Relaxed crystal structures

GdZrH4 (P4/mmm), relaxed in r2SCAN:
{"group": "P4/mmm", "cell": {"a": 3.5, "c": 5.17}, "sites": [["Gd", "1a", 0, 0, 0], ["Zr", "1d", 0.5, 0.5, 0.5], ["H", "4i", 0, 0.5, 0.2773]]}

WH2 (Fm-3m), relaxed in r2SCAN:
{"group": "Fm-3m", "cell": {"a": 4.393}, "sites": [["W", "4a", 0, 0, 0], ["H", "8c", 0.25, 0.25, 0.25]]}

TiTaH4 (I41/amd), relaxed in r2SCAN:
{"group": "I4_1/amd", "origin": 1, "cell": {"a": 4.449, "c": 8.948}, "sites": [["Ta", "4a", 0, 0, 0], ["Ti", "4b", 0, 0, 0.5], ["H", "16f", 0.2534, 0.25, 0.125]]}

MgIrH4 (P4/mmm), relaxed in r2SCAN:
{"group": "P4/mmm", "cell": {"a": 4.408, "c": 2.754}, "sites": [["Ir", "1a", 0, 0, 0], ["Mg", "1d", 0.5, 0.5, 0.5], ["H", "4j", 0.2653, 0.2653, 0]]}

HfTaH4 (I41/amd), relaxed in r2SCAN:
{"group": "I4_1/amd", "origin": 1, "cell": {"a": 4.567, "c": 9.347}, "sites": [["Ta", "4a", 0, 0, 0], ["Hf", "4b", 0, 0, 0.5], ["H", "16f", 0.2391, 0.25, 0.125]]}

TiTaH4 (Pmmn), relaxed in r2SCAN:
{"group": "Pmmn", "origin": 2, "cell": {"a": 3.144, "b": 4.487, "c": 6.288}, "sites": [["Ta", "2a", 0.25, 0.25, 0.1253], ["Ti", "2a", 0.25, 0.25, 0.6244], ["H", "4e", 0.25, 0.0035, 0.8722], ["H", "4e", 0.25, 0.9986, 0.3758]]}

TiTaH4 (P3m1), relaxed in r2SCAN:
{"group": "P3m1", "cell": {"a": 3.111, "c": 5.405}, "sites": [["Ta", "1b", "1/3", "2/3", 0], ["Ti", "1c", "2/3", "1/3", 0.5014], ["H", "1b", "1/3", "2/3", 0.3553], ["H", "1c", "2/3", "1/3", 0.8505], ["H", "1a", 0, 0, 0.1061], ["H", "1a", 0, 0, 0.5654]]}

TaVH4 (P3m1), relaxed in r2SCAN:
{"group": "P3m1", "cell": {"a": 3.103, "c": 5.058}, "sites": [["Ta", "1b", "1/3", "2/3", 0], ["V", "1c", "2/3", "1/3", 0.4936], ["H", "1b", "1/3", "2/3", 0.3732], ["H", "1c", "2/3", "1/3", 0.8445], ["H", "1a", 0, 0, 0.1099], ["H", "1a", 0, 0, 0.5716]]}
